Relaxed structures from a DFT study of a regular O atom near the interface of amorphous HfO2 on amorphous InGaZnO4

They can include metastable forms and reference structures, such as a clean host or a free molecule. Learned potentials proposed many of the starting structures, and made any amorphous part.

A reaction's end (Ga20HHf40In20O160Zn20, charge +1), relaxed in HSE06:
261
Lattice="11 0 0 0 11 0 0 0 26.3517" pbc="T T T"
O 7.93 1.097 0.045
O 6.064 8.447 0.131
In 1.728 9.365 0.24
O 4.313 5.78 0.443
O 5.187 0.123 0.506
Ga 0.856 4.33 0.727
O 3.417 8.306 0.734
O 10.401 5.609 0.876
Zn 5.224 2.068 1.039
In 9.622 2.081 0.957
O 0.207 7.985 1.126
O 7.698 9.822 1.506
Zn 6.971 7.478 1.603
O 7.184 5.417 1.675
In 9.716 9.526 1.893
In 4.853 9.592 1.85
O 0.75 10.303 1.865
In 1.895 1.042 1.963
O 0.739 2.824 1.983
O 1.837 5.357 1.998
Zn 7.279 0.621 2.07
O 3.646 2.159 2.239
Ga 9.001 5.507 2.212
In 3.625 6.614 2.279
O 8.78 7.45 2.309
O 6.622 2.429 2.389
Ga 0.645 6.765 2.463
O 9.242 3.669 2.637
O 9.265 0.866 2.693
O 5.362 7.762 2.792
Zn 2.961 3.79 2.922
O 3.21 10.446 2.854
Zn 6.223 4.225 2.963
O 1.966 7.819 3.141
O 5.87 10.852 3.404
O 4.51 4.899 3.475
O 10.453 5.929 3.626
Ga 1.628 9.612 3.589
Zn 4.25 0.934 3.737
In 0.105 3.858 3.8
Zn 8.174 2.461 3.875
O 10.312 9.285 3.94
O 1.22 0.61 4.115
O 7.651 5.993 4.539
In 9.117 7.589 4.527
In 10.197 0.364 4.623
O 1.991 4.025 4.595
In 5.797 7.205 4.767
O 3.684 6.848 4.935
Ga 6.853 10.385 4.859
O 6.777 3.291 5.037
O 7.298 8.655 4.981
O 10.204 2.646 5.196
O 8.181 0.675 5.251
O 3.746 1.704 5.417
O 2.063 9.435 5.437
In 3.631 4.853 5.561
Ga 7.254 4.827 5.909
In 2.025 0.613 6.103
Zn 5.438 2.162 6.08
Ga 3.003 8.024 6.128
O 5.98 0.085 6.334
O 5.632 5.628 6.313
O 9.916 7.492 6.468
O 10.964 10.734 6.509
O 4.756 8.473 6.713
Zn 0.384 8.783 6.776
Ga 10.637 3.044 6.948
Ga 7.741 0.971 7.104
O 0.069 4.756 7.436
O 8.326 4.892 7.407
O 1.824 7.419 7.377
Ga 4.877 10.142 7.474
O 1.001 1.914 7.601
O 3.294 4.51 7.571
Ga 9.762 6.084 7.593
O 6.479 2.245 7.71
Zn 5.54 6.969 7.743
O 3.136 10.7 7.706
O 9.198 2.163 7.774
Zn 1.741 5.604 8.096
O 8.454 10.588 8.084
In 10.393 0.376 8.443
O 7.176 7.285 8.701
O 0.591 9.522 8.84
In 7.801 3.455 8.932
O 5.746 10.404 9.042
Zn 2.03 2.254 9.163
Ga 4.2 4.529 9.263
O 4.503 6.43 9.271
O 10.239 6.66 9.336
In 7.553 9.192 9.274
Ga 2.37 9.988 9.259
Zn 5.502 1.384 9.453
O 3.935 2.68 9.548
O 6.102 4.478 10.007
O 3.628 8.896 10.012
O 2.392 5.391 10.112
Ga 10.891 8.318 10.069
O 2.152 0.462 10.277
O 7.175 1.955 10.287
O 10.09 0.903 10.401
Ga 3.149 7.13 10.549
O 8.998 3.959 10.614
In 6.32 6.595 10.553
O 9.27 9.012 10.601
Ga 9.612 5.684 10.788
O 1.354 2.743 10.948
O 1.384 7.891 11.071
O 6.478 8.772 11.092
Ga 4.907 9.834 11.106
O 5.034 0.66 11.301
In 8.325 0.676 11.37
Zn 0.647 0.615 11.554
In 3.384 1.838 11.567
Ga 1.697 4.398 11.628
O 8.163 6.428 11.618
Zn 6.774 3.36 11.695
O 10.989 5.201 11.904
O 4.54 6.731 11.877
O 3.483 3.91 12.149
In 9.854 3.241 12.473
In 8.572 8.446 12.534
O 0.304 9.958 12.571
O 4.231 9.411 12.787
O 7.93 2.173 12.893
Ga 4.453 5.218 12.885
Ga 1.046 8.326 12.952
O 8.1 10.511 13.016
O 10.773 1.57 13.197
O 6.178 4.527 13.157
O 2.646 1.023 13.322
O 10.382 7.485 13.34
O 2.003 6.705 13.451
Zn 5.522 8.258 13.49
O 1.165 3.922 13.588
Zn 7.75 5.806 13.71
O 7.228 7.642 13.837
Zn 10.27 10.723 13.942
O 9.38 4.613 13.988
Hf 0.222 5.732 14.112
Zn 3.262 10.324 14.139
Hf 1.431 2.126 14.451
Hf 7.431 0.974 14.623
O 4.251 5.514 14.713
O 1.845 8.856 14.748
O 5.664 2.257 15.072
Hf 2.984 7.138 15.262
O 4.712 8.205 15.328
Hf 5.67 4.238 15.38
O 8.972 10.893 15.39
O 0.674 0.319 15.522
O 8.449 2.366 15.705
O 7.334 5.215 15.681
O 6.098 10.836 15.729
O 2.882 2.617 15.837
O 1.646 5.663 15.823
O 0.112 2.797 15.931
O 10.201 6.025 15.898
O 3.366 10.732 16.054
Hf 9.185 4.281 16.179
Hf 4.523 1.266 16.512
Hf 10.012 1.165 16.56
Hf 1.319 9.736 16.706
Hf 5.822 9.049 16.771
O 7.497 8.052 16.933
O 2.398 7.855 17.139
O 10.801 8.273 17.132
O 5.393 4.271 17.323
Hf 0.593 6.418 17.423
Hf 1.761 3.365 17.456
O 10.879 4.348 17.636
O 10.46 10.612 17.829
O 8.308 4.633 17.948
O 5.08 7.406 17.914
O 5.846 1.46 18.047
Hf 6.743 6.11 18.112
Hf 9.031 8.768 18.12
O 3.47 2.281 18.247
O 9.33 2.002 18.279
O 2.258 10.27 18.346
O 2.095 5.155 18.545
O 5.099 9.909 18.541
O 1.03 2 18.649
O 7.95 10.408 18.569
Hf 3.546 8.483 19.016
Hf 5.231 3.198 19.124
O 8.096 7.193 19.186
Hf 9.822 3.796 19.287
O 10.582 6.129 19.301
Hf 9.642 0.454 19.618
Hf 2.535 0.872 19.65
O 5.818 5.28 19.672
O 1.662 7.782 19.696
Hf 6.29 0.237 19.753
O 9.948 8.888 19.977
O 6.834 2.528 20.193
O 4.548 1.278 20.374
Hf 1.363 5.768 20.358
O 8.613 4.797 20.509
O 0.479 0.172 20.592
O 2.964 9.956 20.607
O 9.685 2.22 20.733
O 4.126 3.824 20.74
O 0.408 4.04 20.728
O 4.262 7.59 20.684
O 8.098 0.166 20.921
Hf 9.247 6.705 20.86
Hf 0.752 9.128 21.017
O 2.257 1.99 21.386
Hf 4.659 5.644 21.479
O 5.969 9.928 21.468
Hf 7.559 3.566 21.75
O 0.147 7.015 21.739
Hf 0.362 2.238 21.87
O 7.936 7.795 21.919
O 2.556 5.944 21.953
Hf 4.074 9.36 22.223
Hf 4.116 2.344 22.314
O 6.475 5.248 22.28
Hf 7.926 9.775 22.372
O 2.047 8.71 22.589
O 10.076 9.55 22.558
O 8.931 5.536 22.846
O 4.024 0.27 22.868
O 6.171 2.462 22.893
O 8.774 2.825 23.209
O 4.146 4.293 23.169
O 5.159 7.65 23.189
Hf 1.531 6.964 23.414
O 0.605 0.818 23.454
O 0.426 3.386 23.529
H 5.856 8.325 23.46
Hf 7.332 6.638 23.596
O 8.506 0.084 24.004
O 7.193 8.764 24.093
O 3.258 2.146 24.304
Hf 9.718 4.386 24.335
Hf 10.412 10.403 24.369
Hf 7.362 1.979 24.54
O 6.122 0.328 24.602
O 0.109 6.022 24.57
O 2.996 6.375 24.626
O 3.878 9.325 24.593
Hf 4.131 0.277 24.929
O 5.863 5.905 24.893
O 0.636 8.642 24.896
Hf 1.203 2.057 25.008
Hf 3.962 4.387 25.142
O 8.534 6.375 25.243
O 8.151 3.674 25.457
Hf 4.529 7.453 25.452
O 5.492 3.142 25.791
O 9.296 9.223 25.846
Hf 7.302 10.045 25.795
O 10.812 0.764 25.915
O 10.697 3.305 25.944
Hf 10.193 7.281 25.855
O 2.216 3.737 25.971
O 2.387 0.435 26.158
Zn 6.766 4.781 26.253

A reaction's end (Ga20HHf40In20O160Zn20, charge +1), relaxed in HSE06:
261
Lattice="11 0 0 0 11 0 0 0 26.3517" pbc="T T T"
O 7.954 1.12 0.057
O 6.085 8.424 0.134
In 1.701 9.312 0.272
O 5.255 0.07 0.498
O 4.334 5.722 0.454
Ga 0.834 4.32 0.705
O 3.432 8.286 0.656
O 10.353 5.59 0.836
Zn 5.247 2.017 1.028
In 9.651 2.071 0.979
O 0.159 7.965 1.129
Zn 6.947 7.427 1.585
O 7.71 9.856 1.556
O 7.178 5.388 1.697
In 4.848 9.554 1.829
In 1.895 1.018 1.929
In 9.711 9.486 1.916
O 0.737 10.285 1.878
O 0.728 2.799 1.967
O 1.809 5.345 1.98
Zn 7.293 0.627 2.172
O 3.643 2.134 2.205
Ga 8.999 5.5 2.211
In 3.622 6.585 2.237
O 8.748 7.44 2.319
O 6.606 2.414 2.403
Ga 0.643 6.762 2.464
O 9.247 3.666 2.64
O 9.272 0.883 2.728
O 5.342 7.734 2.786
O 3.209 10.432 2.821
Zn 2.966 3.764 2.905
Zn 6.218 4.199 2.994
O 1.984 7.822 3.09
O 5.853 10.82 3.424
O 4.498 4.882 3.479
O 10.451 5.925 3.617
Ga 1.646 9.608 3.589
Zn 4.244 0.918 3.723
In 0.106 3.846 3.789
Zn 8.216 2.471 3.917
O 10.297 9.262 3.956
O 1.224 0.593 4.112
O 7.639 5.975 4.543
In 9.094 7.573 4.537
In 10.199 0.34 4.631
O 1.989 4.001 4.573
In 5.774 7.183 4.761
O 3.661 6.833 4.946
Ga 6.837 10.361 4.882
O 6.781 3.28 5.039
O 7.274 8.63 4.998
O 10.187 2.645 5.19
O 8.177 0.647 5.265
O 3.744 1.697 5.403
O 2.069 9.422 5.429
In 3.614 4.838 5.559
Ga 7.244 4.818 5.919
In 2.026 0.606 6.102
Zn 5.434 2.145 6.079
Ga 2.996 8.013 6.143
O 5.969 0.075 6.349
O 5.619 5.614 6.315
O 9.905 7.483 6.472
O 10.967 10.723 6.514
O 4.747 8.463 6.722
Zn 0.372 8.773 6.784
Ga 10.626 3.039 6.946
Ga 7.735 0.96 7.113
O 0.061 4.751 7.431
O 8.319 4.885 7.413
O 1.808 7.418 7.386
Ga 4.867 10.129 7.487
O 0.996 1.912 7.592
O 3.277 4.503 7.569
Ga 9.753 6.078 7.599
O 6.474 2.24 7.708
Zn 5.54 6.959 7.744
O 3.126 10.692 7.706
O 9.193 2.155 7.774
Zn 1.729 5.601 8.106
O 8.451 10.58 8.093
In 10.389 0.373 8.447
O 7.173 7.277 8.704
O 0.581 9.521 8.844
In 7.795 3.451 8.937
O 5.742 10.399 9.05
Zn 2.023 2.253 9.156
Ga 4.192 4.526 9.262
O 4.496 6.424 9.268
O 10.235 6.658 9.338
In 7.548 9.183 9.281
Ga 2.359 9.983 9.264
Zn 5.495 1.381 9.453
O 3.929 2.675 9.541
O 6.095 4.473 10.004
O 3.624 8.894 10.007
O 2.383 5.391 10.108
Ga 10.884 8.317 10.075
O 2.144 0.463 10.273
O 7.167 1.953 10.288
O 10.082 0.907 10.402
Ga 3.144 7.129 10.549
O 9 3.959 10.608
In 6.312 6.588 10.556
O 9.262 9.009 10.606
Ga 9.608 5.684 10.791
O 1.35 2.743 10.942
O 1.382 7.895 11.068
O 6.469 8.765 11.094
Ga 4.902 9.833 11.104
O 5.027 0.66 11.3
In 8.318 0.673 11.371
Zn 0.642 0.625 11.553
In 3.378 1.839 11.563
Ga 1.693 4.397 11.627
O 8.157 6.425 11.621
Zn 6.753 3.351 11.699
O 10.988 5.202 11.902
O 4.532 6.729 11.874
O 3.482 3.912 12.135
In 9.844 3.242 12.469
In 8.569 8.447 12.543
O 0.297 9.963 12.562
O 4.222 9.411 12.784
O 7.923 2.174 12.892
Ga 4.444 5.219 12.888
Ga 1.045 8.334 12.95
O 8.086 10.511 13.013
O 10.774 1.581 13.196
O 6.165 4.525 13.152
O 2.646 1.03 13.32
O 10.382 7.49 13.334
O 2.004 6.714 13.445
Zn 5.519 8.264 13.488
O 1.178 3.931 13.587
Zn 7.74 5.801 13.696
O 7.222 7.643 13.841
Zn 10.272 10.731 13.939
O 9.388 4.617 13.98
Hf 0.225 5.738 14.108
Zn 3.26 10.33 14.137
Hf 1.435 2.136 14.454
Hf 7.423 0.981 14.624
O 4.247 5.523 14.714
O 1.837 8.864 14.743
O 5.658 2.269 15.086
Hf 2.983 7.152 15.258
O 4.713 8.215 15.327
Hf 5.662 4.249 15.398
O 8.966 10.901 15.38
O 0.668 0.327 15.505
O 7.341 5.2 15.645
O 8.447 2.374 15.701
O 6.09 10.84 15.726
O 2.883 2.623 15.846
O 1.647 5.681 15.819
O 0.118 2.804 15.935
O 10.203 6.034 15.892
O 3.345 10.742 16.05
Hf 9.178 4.296 16.17
Hf 10.008 1.177 16.546
Hf 4.519 1.265 16.519
Hf 1.313 9.752 16.702
Hf 5.84 9.045 16.769
O 7.51 8.042 16.963
O 2.395 7.872 17.134
O 10.797 8.279 17.142
O 5.408 4.311 17.345
Hf 0.592 6.426 17.421
Hf 1.762 3.366 17.468
O 10.886 4.364 17.631
O 10.483 10.63 17.809
O 8.312 4.665 17.938
O 5.082 7.426 17.912
O 5.845 1.48 18.041
Hf 9.042 8.769 18.15
Hf 6.738 6.132 18.165
O 9.342 2.008 18.274
O 3.473 2.295 18.259
O 2.257 10.283 18.347
O 2.097 5.161 18.544
O 5.103 9.933 18.517
O 7.967 10.423 18.559
O 1.032 2.015 18.677
Hf 3.53 8.515 18.99
Hf 5.221 3.226 19.145
O 8.101 7.222 19.248
Hf 9.832 3.801 19.273
O 10.579 6.146 19.313
Hf 9.688 0.45 19.605
Hf 6.306 0.264 19.724
Hf 2.551 0.866 19.675
O 5.811 5.321 19.704
O 1.659 7.789 19.693
O 9.974 8.994 19.981
O 6.839 2.501 20.165
O 4.554 1.266 20.372
Hf 1.375 5.78 20.355
O 8.604 4.781 20.488
O 0.515 0.198 20.608
O 4.249 7.616 20.649
O 2.976 9.936 20.613
O 9.684 2.232 20.735
O 0.404 4.057 20.73
O 4.168 3.817 20.782
O 8.128 0.193 20.908
Hf 9.255 6.665 20.9
Hf 0.799 9.142 21.036
O 2.271 2.003 21.397
O 6.024 9.914 21.453
Hf 4.671 5.709 21.566
Hf 7.608 3.495 21.727
O 0.154 7.031 21.744
Hf 0.375 2.247 21.864
O 2.551 5.931 21.963
O 8.001 7.82 21.988
Hf 4.181 9.217 22.195
Hf 4.137 2.326 22.308
O 6.507 5.142 22.267
Hf 7.987 9.824 22.329
O 2.089 8.687 22.613
O 10.109 9.575 22.564
O 4.035 0.22 22.844
O 8.923 5.508 22.817
O 6.196 2.431 22.877
O 5.153 7.348 23.043
O 8.797 2.785 23.229
O 4.144 4.27 23.201
Hf 1.535 6.95 23.422
O 0.593 0.821 23.454
O 0.447 3.387 23.528
Hf 7.214 6.602 23.517
O 8.5 0.051 24.011
H 6.091 8.961 23.974
O 7.045 8.842 24.101
O 3.276 2.111 24.314
Hf 9.717 4.384 24.309
Hf 10.414 10.403 24.388
O 4.143 9.24 24.452
O 6.133 0.357 24.618
Hf 7.347 2.016 24.556
O 0.083 6.019 24.56
O 2.962 6.345 24.677
Hf 4.148 0.23 24.864
O 5.858 5.823 24.915
O 0.613 8.637 24.906
Hf 1.211 2.043 24.995
Hf 3.972 4.33 25.158
O 8.47 6.456 25.172
O 8.153 3.713 25.442
Hf 4.565 7.379 25.384
O 5.529 3.087 25.776
Hf 10.141 7.269 25.83
O 9.25 9.224 25.837
O 10.846 0.749 25.94
O 10.691 3.285 25.927
Hf 7.298 10.126 25.89
O 2.215 3.697 25.986
O 2.42 0.334 26.118
Zn 6.765 4.759 26.284
